Relaxed structures: Pnma GdGaO3(001) on Cc Cu2GeSe3(010)

2 cells of GdGaO3(001) on 2 of Cu2GeSe3(010), with [010] along [101]; the film is strained by +3.7% and −0.2% in the plane and −1.5% along its normal. The learned potential PET-MAD placed the film on the substrate, for up to three pairs of terminations. DFT then relaxed up to 6 Å on each side of the interface, with the rest of the substrate held and the rest of the film rigid, and the same atoms of each slab alone.

The interface (32 Cu, 28 Ga, 28 Gd, 16 Ge, 84 O and 48 Se atoms), relaxed in r2SCAN+rVV10:
236
Lattice="-4.5255 6.4211 0 -8.9833 -6.4211 0 0 0 56" pbc="T T F"
Se -9.167 0.842 7.559
Se -2.412 0.841 7.559
Se -6.918 -2.438 7.654
Se -4.689 3.983 7.654
Ge -4.931 -3.416 8.324
Ge -2.702 3.005 8.324
Cu -7.264 -0.235 8.451
Cu -0.509 -0.234 8.451
Cu -7.948 -3.128 9.73
Cu -10.108 0.118 9.653
Cu -3.354 0.118 9.653
Cu -5.719 3.293 9.73
Se -7.903 -5.548 9.798
Se -10.214 -2.309 9.762
Se -3.46 -2.309 9.762
Se -5.674 0.874 9.798
Cu -4.514 -3.216 11.725
Se -6.797 -2.346 11.723
Ge -6.862 0.155 11.699
Ge -0.108 0.155 11.699
Se -9.137 0.816 11.739
Se -2.382 0.816 11.739
Cu -2.285 3.204 11.725
Se -4.568 4.075 11.723
Se -7.89 -5.561 13.728
Se -10.265 -2.385 13.726
Se -3.511 -2.385 13.726
Cu -10.145 0 13.736
Cu -3.391 0 13.736
Se -5.661 0.86 13.728
Ge -7.999 -3.069 13.753
Ge -5.77 3.352 13.753
Cu -6.842 0.034 15.642
Cu -0.087 0.034 15.642
Cu -4.579 -3.177 15.71
Se -6.814 -2.346 15.67
Se -9.077 0.865 15.682
Se -2.323 0.865 15.682
Cu -2.35 3.244 15.71
Se -4.586 4.075 15.67
Se -8.003 -5.595 17.626
Cu -7.882 -3.21 17.616
Se -10.152 -2.351 17.624
Se -3.398 -2.351 17.624
Ge -10.262 0.141 17.6
Ge -3.507 0.141 17.6
Se -5.774 0.826 17.626
Cu -5.654 3.211 17.616
Ge -4.622 -3.069 19.644
Se -6.888 -2.385 19.618
Cu -6.768 0 19.628
Cu -0.014 0 19.628
Se -9.038 0.86 19.619
Se -2.284 0.86 19.619
Ge -2.393 3.352 19.644
Se -4.659 4.036 19.618
Cu -10.219 0.034 21.534
Cu -3.464 0.034 21.534
Se -7.929 -5.556 21.574
Cu -7.956 -3.177 21.601
Se -10.192 -2.346 21.561
Se -3.437 -2.346 21.561
Se -5.7 0.865 21.574
Cu -5.727 3.244 21.601
Cu -4.505 -3.21 23.508
Se -6.775 -2.351 23.516
Ge -6.884 0.141 23.491
Ge -0.13 0.141 23.491
Se -9.151 0.826 23.517
Se -2.397 0.826 23.517
Cu -2.276 3.211 23.508
Se -4.546 4.07 23.516
Se -7.893 -5.566 25.522
Ge -8.009 -3.073 25.54
Se -3.535 -2.369 25.498
Se -10.256 -2.332 25.455
Cu -10.149 0.044 25.542
Cu -3.38 0.004 25.534
Se -5.638 0.866 25.488
Ge -5.799 3.366 25.539
Cu -6.893 -0.054 27.273
Cu -2.443 3.233 27.294
Cu -0.084 -0.011 27.422
Cu -4.6 -3.14 27.468
Se -6.855 -2.399 27.489
Se -9.033 0.913 27.471
Se -2.275 0.897 27.463
Se -4.644 4.039 27.485
Cu -8.134 -3.208 29.34
Se -10.428 -2.426 29.338
Ge -10.181 -0.051 29.282
Ge -3.524 0.098 29.287
Se -5.839 0.696 29.303
Cu -5.837 3.124 29.345
Se -7.895 -5.643 29.402
Se -3.526 -2.28 29.457
O -9.541 0.222 31.006
O -3.057 0.626 31.007
O -7.532 -2.623 31.212
O -5.061 3.458 31.216
Gd -6.981 -4.831 32.013
O -5.098 -3.608 31.999
Gd -9.542 -1.996 32.046
Gd -2.406 -1.697 32.049
O -0.631 -0.317 31.99
Gd -5.145 1.343 32.036
Ga -6.127 -1.883 32.169
Ga -8.414 1.317 32.169
Ga -1.653 1.318 32.168
Ga -3.894 4.539 32.17
O -7.048 -0.061 32.498
O -2.5 3.069 32.511
O -9.013 -4.319 32.985
O -4.534 -1.118 32.951
O -11.637 -0.613 32.952
O -7.144 2.607 32.986
O -2.365 0.499 33.74
O -9.399 0.907 33.749
O -6.795 -2.67 33.818
O -4.878 4.182 33.812
O -4.873 1.45 34.247
O -9.356 -1.783 34.259
Gd -4.698 -3.299 34.51
Gd -0.224 -0.049 34.512
Ga -8.336 -3.463 34.706
Ga -10.621 -0.277 34.675
Ga -3.885 -0.257 34.677
Ga -6.116 2.965 34.702
Gd -7.526 -0.461 34.794
Gd -3.031 2.745 34.797
O -7.365 -5.186 35.1
O -2.888 -1.968 35.099
O -9.918 -4.121 35.678
O -11.729 -1.546 35.689
O -5.434 -0.88 35.691
O -7.251 1.676 35.68
O -7.704 -2.503 36.304
O -9.491 0.044 36.279
O -3.207 0.719 36.274
O -5.007 3.252 36.301
O -5.144 -3.581 36.742
O -0.652 -0.37 36.742
Gd -9.784 -2.072 37.157
Gd -5.293 1.139 37.157
Ga -6.109 -1.867 37.263
Ga -8.372 1.344 37.263
Ga -1.617 1.344 37.263
Ga -3.88 4.554 37.263
Gd -6.926 -4.872 37.366
Gd -2.434 -1.662 37.366
O -7.074 -0.152 37.782
O -2.582 3.058 37.782
O -8.974 -4.444 38.283
O -4.482 -1.233 38.283
O -11.74 -0.561 38.289
O -7.248 2.65 38.289
O -6.729 -2.839 38.845
O -2.237 0.372 38.845
O -9.495 1.045 38.841
O -5.003 4.256 38.841
O -9.319 -1.757 39.346
O -4.827 1.453 39.346
Gd -4.681 -3.266 39.762
Gd -0.189 -0.056 39.762
Ga -8.354 -3.473 39.867
Ga -10.618 -0.263 39.866
Ga -3.862 -0.262 39.867
Ga -6.126 2.948 39.866
Gd -7.539 -0.467 39.971
Gd -3.047 2.744 39.971
O -7.391 -5.187 40.387
O -2.899 -1.976 40.387
O -9.982 -4.105 40.887
O -11.741 -1.569 40.895
O -5.49 -0.894 40.887
O -7.249 1.642 40.895
O -7.735 -2.501 41.45
O -9.497 0.037 41.443
O -3.244 0.71 41.45
O -5.005 3.248 41.443
O -5.144 -3.581 41.949
O -0.652 -0.37 41.949
Gd -9.784 -2.072 42.365
Gd -5.293 1.139 42.365
Ga -6.109 -1.867 42.47
Ga -8.372 1.344 42.471
Ga -1.617 1.344 42.47
Ga -3.88 4.554 42.471
Gd -6.926 -4.872 42.574
Gd -2.434 -1.662 42.574
O -7.074 -0.152 42.99
O -2.582 3.058 42.99
O -8.974 -4.444 43.49
O -4.482 -1.233 43.49
O -11.74 -0.561 43.496
O -7.248 2.65 43.496
O -6.731 -2.89 44.042
O -2.24 0.32 44.042
O -9.54 1.08 44.037
O -5.048 4.29 44.037
O -9.286 -1.729 44.523
O -4.795 1.481 44.523
Gd -4.682 -3.27 44.943
Gd -0.19 -0.06 44.943
Ga -8.327 -3.449 45.064
Ga -10.583 -0.258 45.065
Ga -3.835 -0.239 45.064
Ga -6.091 2.953 45.065
Gd -7.526 -0.468 45.222
Gd -3.035 2.743 45.222
O -7.404 -5.214 45.612
O -2.912 -2.004 45.612
O -9.927 -4.112 45.932
O -11.736 -1.554 45.934
O -5.436 -0.901 45.932
O -7.244 1.657 45.934
O -7.655 -2.47 46.68
O -9.451 0.06 46.677
O -3.163 0.74 46.68
O -4.959 3.271 46.677
O -5.224 -3.662 47.334
O -0.732 -0.452 47.334
Ga -5.999 -1.758 47.557
Ga -8.23 1.408 47.56
Ga -1.507 1.452 47.557
Ga -3.738 4.618 47.56
Gd -7.12 -5.028 47.747
Gd -9.784 -2.088 47.652
Gd -2.628 -1.817 47.747
Gd -5.292 1.123 47.652
O -7.115 -0.172 47.974
O -2.623 3.038 47.974
O -9.024 -4.201 48.466
O -4.532 -0.99 48.466
O -11.506 -0.676 48.474
O -7.014 2.535 48.474

The strained slab of Pnma GdGaO3(001) alone (28 Ga, 28 Gd and 84 O atoms), relaxed in r2SCAN+rVV10:
140
Lattice="-4.5255 6.4211 0 -8.9833 -6.4211 0 0 0 30.24" pbc="T T F"
O -7.674 -2.751 6.467
O -9.731 0.161 6.464
O -3.183 0.459 6.467
O -5.239 3.372 6.464
O -5.108 -3.565 7.039
O -0.616 -0.355 7.039
Gd -9.613 -1.938 7.208
Gd -5.121 1.272 7.208
Gd -6.954 -4.877 7.314
Gd -2.463 -1.666 7.314
Ga -6.241 -1.979 7.403
Ga -1.749 1.231 7.403
Ga -8.524 1.259 7.403
Ga -4.032 4.469 7.403
O -7.03 -0.102 7.619
O -2.539 3.108 7.619
O -9.096 -4.454 8.275
O -4.604 -1.244 8.275
O -11.78 -0.632 8.277
O -7.289 2.578 8.277
O -6.825 -2.805 9.032
O -2.334 0.405 9.032
O -9.489 0.979 9.033
O -4.997 4.19 9.033
O -9.355 -1.767 9.384
O -4.863 1.444 9.384
Gd -4.712 -3.282 9.757
Gd -0.22 -0.071 9.757
Ga -8.397 -3.496 9.916
Ga -10.658 -0.287 9.913
Ga -3.906 -0.285 9.916
Ga -6.167 2.924 9.913
Gd -7.545 -0.474 10.02
Gd -3.053 2.736 10.02
O -7.403 -5.202 10.389
O -2.911 -1.991 10.389
O -9.964 -4.093 10.933
O -11.739 -1.581 10.933
O -5.472 -0.882 10.933
O -7.248 1.629 10.933
O -7.738 -2.482 11.503
O -9.497 0.007 11.504
O -3.247 0.728 11.503
O -5.005 3.217 11.504
O -5.171 -3.599 11.986
O -0.68 -0.388 11.986
Gd -9.812 -2.09 12.401
Gd -5.321 1.121 12.401
Ga -6.136 -1.885 12.507
Ga -8.4 1.326 12.507
Ga -1.645 1.326 12.507
Ga -3.908 4.536 12.507
Gd -6.954 -4.89 12.61
Gd -2.462 -1.68 12.61
O -7.101 -0.17 13.026
O -2.61 3.04 13.026
O -9.002 -4.462 13.527
O -4.51 -1.251 13.527
O -11.767 -0.578 13.533
O -7.276 2.632 13.533
O -6.756 -2.857 14.09
O -2.265 0.354 14.09
O -9.522 1.027 14.085
O -5.031 4.238 14.085
O -9.347 -1.775 14.591
O -4.855 1.435 14.591
Gd -4.708 -3.284 15.006
Gd -0.217 -0.074 15.006
Ga -8.381 -3.49 15.111
Ga -10.645 -0.281 15.11
Ga -3.89 -0.28 15.111
Ga -6.154 2.93 15.11
Gd -7.567 -0.485 15.215
Gd -3.075 2.726 15.215
O -7.418 -5.204 15.631
O -2.927 -1.994 15.631
O -10.01 -4.122 16.131
O -11.769 -1.586 16.139
O -5.518 -0.912 16.131
O -7.277 1.624 16.139
O -7.763 -2.519 16.694
O -9.524 0.02 16.686
O -3.271 0.692 16.694
O -5.033 3.23 16.686
O -5.171 -3.599 17.193
O -0.68 -0.388 17.193
Gd -9.812 -2.09 17.609
Gd -5.321 1.121 17.609
Ga -6.136 -1.885 17.714
Ga -8.4 1.326 17.715
Ga -1.645 1.326 17.714
Ga -3.908 4.536 17.715
Gd -6.954 -4.89 17.818
Gd -2.462 -1.68 17.818
O -7.101 -0.17 18.234
O -2.61 3.04 18.234
O -9.002 -4.462 18.734
O -4.51 -1.251 18.734
O -11.767 -0.578 18.74
O -7.276 2.632 18.74
O -6.759 -2.908 19.286
O -2.267 0.303 19.286
O -9.568 1.062 19.281
O -5.076 4.273 19.281
O -9.314 -1.747 19.767
O -4.822 1.464 19.767
Gd -4.71 -3.288 20.187
Gd -0.218 -0.077 20.187
Ga -8.354 -3.467 20.308
Ga -10.611 -0.276 20.309
Ga -3.863 -0.257 20.308
Ga -6.119 2.935 20.309
Gd -7.554 -0.485 20.466
Gd -3.062 2.725 20.466
O -7.432 -5.232 20.856
O -2.94 -2.021 20.856
O -9.955 -4.129 21.176
O -11.764 -1.572 21.179
O -5.463 -0.919 21.176
O -7.272 1.639 21.179
O -7.682 -2.488 21.924
O -9.479 0.043 21.921
O -3.191 0.722 21.924
O -4.987 3.253 21.921
O -5.252 -3.68 22.579
O -0.76 -0.47 22.579
Ga -6.026 -1.776 22.801
Ga -8.258 1.39 22.804
Ga -1.535 1.434 22.801
Ga -3.766 4.601 22.804
Gd -9.811 -2.106 22.896
Gd -5.319 1.105 22.896
Gd -7.147 -5.046 22.991
Gd -2.656 -1.835 22.991
O -7.142 -0.19 23.218
O -2.651 3.02 23.218
O -9.051 -4.219 23.71
O -4.56 -1.008 23.71
O -11.533 -0.693 23.718
O -7.042 2.517 23.718
